Relaxed surfaces of Y4Mg3In (Im-3m)

Miller indices refer to the conventional cell with roughly a = 7.6 Å. A slab's termination, or an adsorbate's site, needn't be the most stable one. Unless it was free, the lattice is the bulk crystal's, which may come from another functional.

A (110) slab with Mg6Y6 beyond the crystal's formula (1 In, 9 Mg and 10 Y atoms), relaxed in r2SCAN:
20
Lattice="6.5618 0 0 -2.1873 6.1865 0 0 0 26.0154" pbc="T T F"
Mg 0 0 7.568
Mg 2.187 3.093 7.612
Y 3.281 0 7.764
Y -1.094 3.093 7.764
Y 1.087 1.537 10.283
Mg 4.345 1.567 10.348
Mg 0.029 4.619 10.348
Y 3.287 4.649 10.283
In 0 0 13.008
Y 3.281 0 13.008
Y -1.094 3.093 13.008
Mg 2.187 3.093 13.008
Y 1.087 1.537 15.733
Mg 4.345 1.567 15.668
Mg 0.029 4.619 15.668
Y 3.287 4.649 15.733
Y 3.281 0 18.251
Y -1.094 3.093 18.251
Mg 0 0 18.447
Mg 2.187 3.093 18.403

A (110) slab with Mg4Y4 beyond the crystal's formula (4 In, 16 Mg and 20 Y atoms), relaxed in r2SCAN:
40
Lattice="7.5769 0 0 0 10.7154 0 0 0 26.0154" pbc="T T F"
Mg 0 0 7.536
Mg 3.788 0 7.625
Mg 3.788 5.358 7.559
Y 1.88 2.765 7.713
Y 5.697 2.765 7.713
Y 1.88 7.951 7.713
Y 5.697 7.951 7.713
In 0 5.358 7.857
Y 1.873 0 10.26
Y 5.703 0 10.26
Mg 3.788 2.621 10.312
Mg 0 2.722 10.348
Mg 0 7.994 10.348
Mg 3.788 8.094 10.312
Y 1.955 5.358 10.375
Y 5.622 5.358 10.375
In 0 0 13.008
Mg 3.788 0 13.008
Y 1.901 2.681 13.008
Y 5.676 2.681 13.008
Mg 0 5.358 13.008
In 3.788 5.358 13.008
Y 1.901 8.034 13.008
Y 5.676 8.034 13.008
Y 1.955 5.358 15.641
Y 5.622 5.358 15.641
Mg 3.788 2.621 15.703
Mg 0 2.722 15.667
Mg 0 7.994 15.667
Mg 3.788 8.094 15.703
Y 1.873 0 15.755
Y 5.703 0 15.755
In 0 5.358 18.159
Y 1.88 2.765 18.302
Y 5.697 2.765 18.302
Y 1.88 7.951 18.302
Y 5.697 7.951 18.302
Mg 3.788 0 18.391
Mg 0 0 18.479
Mg 3.788 5.358 18.456

A (110) slab with Mg8 beyond the crystal's formula (4 In, 20 Mg and 16 Y atoms), relaxed in r2SCAN:
40
Lattice="7.5769 0 0 0 10.7154 0 0 0 26.0154" pbc="T T F"
Mg 7.448 2.614 7.577
Mg 3.917 2.743 7.577
Mg 3.917 7.972 7.577
Mg 7.448 8.101 7.577
Y 2.006 0 7.874
Mg 5.539 0 7.903
Y 1.783 5.358 7.874
Mg 5.826 5.358 7.903
Mg 7.518 0 10.324
Y 1.894 2.679 10.276
Y 5.683 2.679 10.267
Mg 3.847 5.358 10.324
Y 1.894 8.037 10.276
Y 5.683 8.037 10.267
In 3.831 0 10.463
In 7.534 5.358 10.463
Y 1.894 0 13.008
Y 5.683 0 13.008
Mg 0.002 2.679 13.008
Mg 3.786 2.679 13.008
Y 1.894 5.358 13.008
Y 5.683 5.358 13.008
Mg 0.002 8.037 13.008
Mg 3.786 8.037 13.008
In 7.534 0 15.552
In 3.831 5.358 15.552
Mg 3.847 0 15.691
Y 1.894 2.679 15.739
Y 5.683 2.679 15.749
Mg 7.518 5.358 15.691
Y 1.894 8.037 15.739
Y 5.683 8.037 15.749
Y 1.783 0 18.141
Mg 5.826 0 18.112
Y 2.006 5.358 18.141
Mg 5.539 5.358 18.112
Mg 3.917 2.614 18.439
Mg 7.448 2.743 18.439
Mg 7.448 7.972 18.439
Mg 3.917 8.101 18.439

A (110) slab with InMgY2 beyond the crystal's formula (3 In, 7 Mg and 10 Y atoms), relaxed in r2SCAN:
20
Lattice="6.5618 0 0 -2.1873 6.1865 0 0 0 26.0154" pbc="T T F"
Mg 0 0 7.524
Y 3.281 0 7.672
Y -1.094 3.093 7.672
In 2.187 3.093 7.843
Y 1.054 1.491 10.342
Mg 4.317 1.587 10.318
Mg 0.058 4.599 10.318
Y 3.32 4.695 10.342
In 0 0 13.008
Y 3.281 0 13.008
Y -1.094 3.093 13.008
Mg 2.187 3.093 13.008
Y 1.054 1.491 15.673
Mg 4.317 1.587 15.697
Mg 0.058 4.599 15.697
Y 3.32 4.695 15.673
In 2.187 3.093 18.173
Y 3.281 0 18.343
Y -1.094 3.093 18.343
Mg 0 0 18.491

A (110) slab with Mg2Y2 beyond the crystal's formula (2 In, 8 Mg and 10 Y atoms), relaxed in r2SCAN:
20
Lattice="6.5618 0 0 -2.1873 6.1865 0 0 0 26.0154" pbc="T T F"
Mg 4.419 1.515 7.514
Mg -0.044 4.671 7.514
Y 1.133 1.602 7.801
Y 3.242 4.584 7.801
Y 3.281 0 10.256
Y -1.094 3.093 10.256
Mg 0 0 10.366
In 2.187 3.093 10.438
Y 1.094 1.547 13.008
Mg 4.375 1.547 13.008
Mg 0 4.64 13.008
Y 3.281 4.64 13.008
In 0 0 15.578
Mg 2.187 3.093 15.65
Y 3.281 0 15.759
Y -1.094 3.093 15.759
Y 1.054 1.491 18.215
Y 3.32 4.695 18.215
Mg 4.33 1.578 18.502
Mg 0.044 4.609 18.502

A (110) slab with Mg6Y2 beyond the crystal's formula (4 In, 18 Mg and 18 Y atoms), relaxed in r2SCAN:
40
Lattice="6.5618 0 0 -2.1873 12.3731 0 0 0 26.0154" pbc="T T F"
Mg 2.194 1.461 7.435
Mg 2.26 10.768 7.533
Mg 0.012 4.779 7.563
Mg 4.292 7.72 7.677
Y 5.48 1.59 7.792
Y 3.315 4.507 7.839
Y -1.025 10.78 7.848
Mg 0.982 7.865 7.925
Y 1.12 3.057 10.237
Y 3.294 0.038 10.254
Y -1.058 6.199 10.254
Mg 2.192 6.199 10.285
Y 3.197 9.293 10.269
In 4.428 3.086 10.447
Mg -2.183 12.359 10.411
In -0.058 9.301 10.467
Mg 2.187 1.547 13.008
Y 5.468 1.547 13.008
Mg -0.012 4.618 12.985
Y 3.274 4.639 12.95
Y 1.094 7.733 13.008
Mg 4.375 7.733 13.008
Mg 2.199 10.848 13.03
Y -1.087 10.827 13.065
In 2.245 6.165 15.548
In 6.509 0.008 15.568
Mg 4.371 3.107 15.604
Y -1.01 6.173 15.747
Mg -0.004 9.268 15.73
Y 3.254 0.036 15.779
Y 1.08 3.055 15.762
Y 3.245 9.267 15.761
Mg 1.205 7.601 18.09
Y 5.456 1.503 18.223
Y 3.212 4.686 18.167
Y -1.128 10.959 18.176
Mg 4.457 7.746 18.338
Mg -0.073 4.699 18.482
Mg 2.175 10.687 18.453
Mg 2.181 1.632 18.581

A (110) slab with In4Y4 beyond the crystal's formula (8 In, 12 Mg and 20 Y atoms), relaxed in r2SCAN:
40
Lattice="7.5769 0 0 0 10.7154 0 0 0 26.0154" pbc="T T F"
Y 1.882 2.596 7.639
Y 5.695 2.596 7.639
Mg 3.788 5.358 7.572
Y 1.882 8.119 7.639
Y 5.695 8.119 7.639
In 0 0 7.741
In 3.788 0 7.814
In 0 5.358 7.791
Mg 3.788 2.638 10.29
Mg 0 2.737 10.328
Y 1.942 5.358 10.323
Y 5.635 5.358 10.323
Mg 0 7.978 10.328
Mg 3.788 8.077 10.29
Y 1.875 0 10.406
Y 5.702 0 10.406
In 0 0 13.008
Mg 3.788 0 13.008
Y 1.904 2.677 13.008
Y 5.673 2.677 13.008
Mg 0 5.358 13.008
In 3.788 5.358 13.008
Y 1.904 8.039 13.008
Y 5.673 8.039 13.008
Y 1.875 0 15.609
Y 5.702 0 15.609
Mg 3.788 2.638 15.726
Mg 0 2.737 15.688
Y 1.942 5.358 15.692
Y 5.635 5.358 15.692
Mg 0 7.978 15.688
Mg 3.788 8.077 15.726
In 3.788 0 18.201
In 0 5.358 18.225
In 0 0 18.274
Y 1.882 2.596 18.376
Y 5.695 2.596 18.376
Mg 3.788 5.358 18.443
Y 1.882 8.119 18.376
Y 5.695 8.119 18.376

A (110) slab with InMg13Y2 beyond the crystal's formula (4 In, 22 Mg and 14 Y atoms), relaxed in r2SCAN:
40
Lattice="7.5769 0 0 0 10.7154 0 0 0 26.0154" pbc="T T F"
Mg 3.721 2.678 7.624
Mg 3.721 8.037 7.624
Mg 0.06 2.45 7.656
Mg 0.06 8.266 7.656
Mg 1.732 5.358 7.903
Y 5.859 5.358 7.895
Mg 2.153 0 8.018
Mg 5.417 0 7.992
Mg 0.027 0 10.231
Y 1.882 2.721 10.282
Y 5.676 2.665 10.27
Mg 3.761 5.358 10.323
Y 1.882 7.995 10.282
Y 5.676 8.05 10.27
In 3.761 0 10.518
In 0.019 5.358 10.504
Y 1.894 0 13.008
Y 5.683 0 13.008
Mg 3.794 2.689 13.012
Mg 7.571 2.689 13.003
Y 1.894 5.358 13.008
Y 5.683 5.358 13.008
Mg 3.794 8.027 13.012
Mg 7.571 8.027 13.003
In 0.027 0 15.497
In 3.769 5.358 15.512
Y 1.907 2.721 15.733
Y 5.69 2.665 15.745
Mg 0.028 5.358 15.693
Y 1.907 7.995 15.733
Y 5.69 8.05 15.745
Mg 3.762 0 15.784
Mg 1.636 0 17.997
Mg 5.948 0 18.024
Mg 2.056 5.358 18.112
Y 5.507 5.358 18.121
Mg 3.728 2.45 18.36
Mg 0.067 2.678 18.392
Mg 0.067 8.037 18.392
Mg 3.728 8.266 18.36

A (110) slab with In4Mg2Y6 beyond the crystal's formula (5 In, 5 Mg and 10 Y atoms), relaxed in r2SCAN:
20
Lattice="6.5618 0 0 -2.1873 6.1865 0 0 0 26.0154" pbc="T T F"
Y 3.281 0 7.611
Y -1.094 3.093 7.611
In 0 0 7.745
In 2.187 3.093 7.765
Mg 4.347 1.566 10.303
Mg 0.028 4.62 10.303
Y 1.089 1.54 10.381
Y 3.286 4.647 10.381
In 0 0 13.008
Y 3.281 0 13.008
Y -1.094 3.093 13.008
Mg 2.187 3.093 13.008
Y 1.089 1.54 15.635
Y 3.286 4.647 15.635
Mg 4.347 1.566 15.712
Mg 0.028 4.62 15.712
In 0 0 18.27
In 2.187 3.093 18.251
Y 3.281 0 18.405
Y -1.094 3.093 18.405

A (110) slab with InMg9Y2 beyond the crystal's formula (2 In, 12 Mg and 6 Y atoms), relaxed in r2SCAN:
20
Lattice="6.5618 0 0 -2.1873 6.1865 0 0 0 26.0154" pbc="T T F"
Mg 4.508 1.452 7.685
Mg -0.133 4.734 7.685
Mg 1.261 1.784 8.006
Mg 3.113 4.403 8.006
Mg 0 0 10.196
Y 3.281 0 10.293
Y -1.094 3.093 10.293
In 2.187 3.093 10.538
Y 1.094 1.547 13.008
Mg 4.375 1.547 13.008
Mg 0 4.64 13.008
Y 3.281 4.64 13.008
In 0 0 15.477
Y 3.281 0 15.723
Y -1.094 3.093 15.723
Mg 2.187 3.093 15.82
Mg 0.926 1.309 18.01
Mg 3.449 4.877 18.01
Mg 4.241 1.641 18.33
Mg 0.133 4.546 18.33

A (110) slab with Mg2Y6 beyond the crystal's formula (4 In, 14 Mg and 22 Y atoms), relaxed in r2SCAN:
40
Lattice="6.5618 0 0 -2.1873 12.3731 0 0 0 26.0154" pbc="T T F"
Y 4.375 3.093 7.047
Mg 6.371 0.112 7.546
Mg 2.378 6.075 7.546
Y 3.281 9.28 7.696
Y 1.094 3.093 7.832
Y -0.943 6.222 7.753
In 0 9.28 7.814
Y 0.943 12.338 7.753
Y 5.41 1.581 10.237
Y 3.34 4.606 10.237
Y 1.188 7.686 10.315
Mg 4.463 7.747 10.337
Mg 2.099 10.812 10.337
Y -1.188 10.873 10.315
Mg 2.184 1.564 10.367
Mg 0.003 4.622 10.367
In 0 0 13.008
Y 3.281 0 13.008
Y 1.094 3.093 13.009
Mg 4.375 3.093 13.03
Y -1.094 6.187 13.008
In 2.187 6.187 13.008
Mg 0 9.28 12.986
Y 3.281 9.28 13.006
Mg 4.372 7.751 15.648
Mg 2.19 10.809 15.648
Y 5.563 1.5 15.7
Mg 2.276 1.561 15.679
Mg -0.088 4.626 15.679
Y 3.186 4.687 15.7
Y 1.035 7.767 15.779
Y -1.035 10.792 15.779
In 4.375 3.093 18.201
Y 3.281 9.28 18.183
Y 3.431 0.035 18.262
Y 1.094 3.093 18.319
Y 5.318 6.151 18.262
Mg 1.997 6.298 18.469
Mg -1.997 12.261 18.469
Y 0 9.28 18.969

A (110) slab with In2Mg6 beyond the crystal's formula (6 In, 18 Mg and 16 Y atoms), relaxed in r2SCAN:
40
Lattice="7.5769 0 0 0 10.7154 0 0 0 26.0154" pbc="T T F"
Mg 0.177 0 7.61
Mg 3.611 5.358 7.61
In 3.783 0 7.795
Mg 1.894 2.679 7.834
Y 5.683 2.679 7.778
In 0.006 5.358 7.795
Mg 1.894 8.037 7.834
Y 5.683 8.037 7.778
Y 1.849 0 10.348
Y 5.733 0 10.329
Mg 3.726 2.624 10.33
Mg 0.062 2.734 10.33
Y 1.94 5.358 10.348
Y 5.633 5.358 10.329
Mg 0.062 7.981 10.33
Mg 3.726 8.092 10.33
In 0 0 13.008
Mg 3.788 0 13.008
Y 1.894 2.679 13.042
Y 5.683 2.679 12.973
Mg 0 5.358 13.008
In 3.788 5.358 13.008
Y 1.894 8.037 13.042
Y 5.683 8.037 12.973
Y 1.844 0 15.686
Y 5.728 0 15.668
Mg 3.851 2.624 15.685
Mg 7.515 2.734 15.685
Y 1.944 5.358 15.686
Y 5.637 5.358 15.668
Mg 7.515 7.981 15.685
Mg 3.851 8.092 15.685
In 3.794 0 18.221
Y 1.894 2.679 18.238
Mg 5.683 2.679 18.182
In 7.571 5.358 18.221
Y 1.894 8.037 18.238
Mg 5.683 8.037 18.182
Mg 7.4 0 18.405
Mg 3.966 5.358 18.405

A (110) slab with In5MgY6 beyond the crystal's formula (6 In, 4 Mg and 10 Y atoms), relaxed in r2SCAN:
20
Lattice="6.5618 0 0 -2.1873 6.1865 0 0 0 26.0154" pbc="T T F"
In 4.429 1.508 7.64
Y 1.125 1.591 7.632
Y 3.249 4.595 7.632
In -0.055 4.679 7.64
Mg 0 0 10.331
Y 3.281 0 10.336
Y -1.094 3.093 10.336
In 2.187 3.093 10.442
Y 1.094 1.547 13.008
Mg 4.375 1.547 13.008
Mg 0 4.64 13.008
Y 3.281 4.64 13.008
In 0 0 15.573
Y 3.281 0 15.679
Y -1.094 3.093 15.679
Mg 2.187 3.093 15.684
Y 1.062 1.502 18.384
In 4.32 1.585 18.376
In 0.055 4.601 18.376
Y 3.312 4.684 18.384

A (110) slab with Mg4Y8 beyond the crystal's formula (1 In, 7 Mg and 12 Y atoms), relaxed in r2SCAN:
20
Lattice="6.5618 0 0 -2.1873 6.1865 0 0 0 26.0154" pbc="T T F"
Y 2.187 3.093 7.042
Mg 0 0 7.501
Y 3.281 0 7.828
Y -1.094 3.093 7.828
Y 1.11 1.569 10.222
Y 3.265 4.617 10.222
Mg 4.352 1.563 10.382
Mg 0.023 4.624 10.382
In 0 0 13.008
Y 3.281 0 13.008
Y -1.094 3.093 13.008
Mg 2.187 3.093 13.008
Mg 4.352 1.563 15.634
Mg 0.023 4.624 15.634
Y 1.11 1.569 15.794
Y 3.265 4.617 15.794
Y 3.281 0 18.187
Y -1.094 3.093 18.187
Mg 0 0 18.515
Y 2.187 3.093 18.973
